Computed properties of Ba2CuSe3 (P-6)

The formula and the starting structure were drawn at random, so another structure may well be more stable.

How was it computed?
VASP relaxed the cell in PBEsol, with PBE PAW potentials (Cu, Se, Ba_sv), a 500 eV cutoff, Gaussian smearing of 0.1 eV. A copy was also relaxed with the machine-learned potential PET-OMat-S.

Computing times, on virtual CPUs of a shared server
Method | k-points | One run
PBEsol (VASP) | 6×6×8 | not given
MS2 (GPAW) | 6×6×8 | 4.2 min on 8 CPUs
PET-OMat-S | n/a | under 1 s on 1 CPU
One run is the wall time to compute the 6-atom cell from scratch, at fixed geometry with those k-points, plus any analysis of its bands, orbitals and charges, which differs between methods.

A machine-learned potential finds that this structure, once disturbed, distorts and gains at least 158 meV per atom. The density of states is a broadened average over interpolated bands, and can be 20% or more from the value at the Fermi level itself.

Where are the atoms?
The crystal is hexagonal (P-6). Its primitive cell in POSCAR format:
Ba2CuSe3
1.0
7.391 0 0
-3.6955 6.4008 0
0 0 4.8825
Cu Se Ba
1 3 2
Direct
0 0 0.5
0.0919 0.3465 0.5
0.6535 0.7453 0.5
0.2547 0.9081 0.5
0.6667 0.3333 0.5
0.3333 0.6667 0

What is known of its stability?
At 0 K, PET-OMat-S finds it unstable, with imaginary vibration in a supercell of 48 atoms (down to 35i cm⁻¹).

What does the calculation predict?
Method | Formation energy (eV/atom) | Volume per atom (Å³) | Density of states at E_F (states/eV per atom)
PBEsol | −0.979 | 38.50 | 1.46
PET-OMat-S | −1.074 | 40.49 | n/a

It has no band gap in PBEsol, and the states at the Fermi level are mainly Se p and Cu d.